Relaxed point defects in Hf3GaC (Cmcm)

Each is one defect in a periodic cell, named by the atoms that it adds and removes. Nearby atoms may have rearranged, and its site needn't be the most stable one. Unless it was free, the lattice is the bulk crystal's, which may come from another functional.

One interstitial C atom (C15Ga14Hf42), relaxed in r2SCAN with the lattice free:
71
Lattice="0 0 8.8621 11.7562 5.7239 0 23.5124 22.8956 -0.0001" pbc="T T T"
C 8.412 5.706 0.011
C 16.815 11.426 0.02
C 13.444 11.469 0.029
C 18.463 17.15 0.02
C 21.835 17.193 0.029
C 26.867 22.878 0.011
C 23.517 22.772 0.076
Hf 6.722 4.234 0.432
Hf 15.103 9.972 0.427
Hf 16.8 15.682 0.432
Hf 20.175 15.696 0.427
Hf 25.205 21.396 0.439
Hf 33.586 27.12 0.439
Hf 11.761 10.021 0.466
Ga 5.015 2.813 2.231
Hf 8.432 6.263 2.231
Hf 11.761 6.251 2.231
Ga 10.096 8.525 2.231
Ga 13.427 8.525 2.231
Hf 13.458 12.014 2.231
Hf 16.814 11.971 2.231
Ga 15.152 14.26 2.231
Ga 18.508 14.261 2.231
Hf 18.464 17.695 2.231
Hf 21.821 17.738 2.231
Ga 23.517 19.975 2.231
Hf 26.846 23.435 2.231
Ga 31.883 25.708 2.231
Hf 6.722 4.234 4.03
Hf 11.761 10.021 3.996
Hf 15.103 9.972 4.035
Hf 16.8 15.682 4.03
Hf 20.175 15.696 4.035
Hf 25.205 21.396 4.023
Hf 33.586 27.12 4.023
C 16.815 11.426 4.441
C 13.444 11.469 4.433
C 18.463 17.15 4.441
C 21.835 17.193 4.433
C 23.517 22.772 4.386
C 8.412 5.706 4.451
C 26.867 22.878 4.45
Hf 15.163 12.913 4.825
Hf 20.116 18.637 4.825
Hf 23.517 18.669 4.85
Hf 18.499 12.894 4.86
Hf 28.535 24.342 4.86
Hf 1.599 1.426 4.98
Hf 10.168 7.15 4.98
Ga 3.359 2.923 6.662
Hf 8.369 5.122 6.662
C 11.761 7.092 6.662
Ga 11.761 8.995 6.662
Hf 16.806 10.887 6.662
Hf 13.497 11.018 6.662
Ga 16.816 14.311 6.662
Ga 20.164 14.37 6.662
Hf 18.473 16.611 6.662
Hf 21.782 16.742 6.662
Ga 21.745 19.972 6.662
Ga 25.29 19.972 6.662
Hf 23.517 22.112 6.662
Hf 26.91 22.293 6.662
Ga 30.219 25.758 6.662
Hf 1.599 1.426 8.344
Hf 10.168 7.15 8.344
Hf 15.163 12.913 8.499
Hf 18.499 12.894 8.464
Hf 20.116 18.637 8.499
Hf 23.517 18.669 8.474
Hf 28.535 24.342 8.464
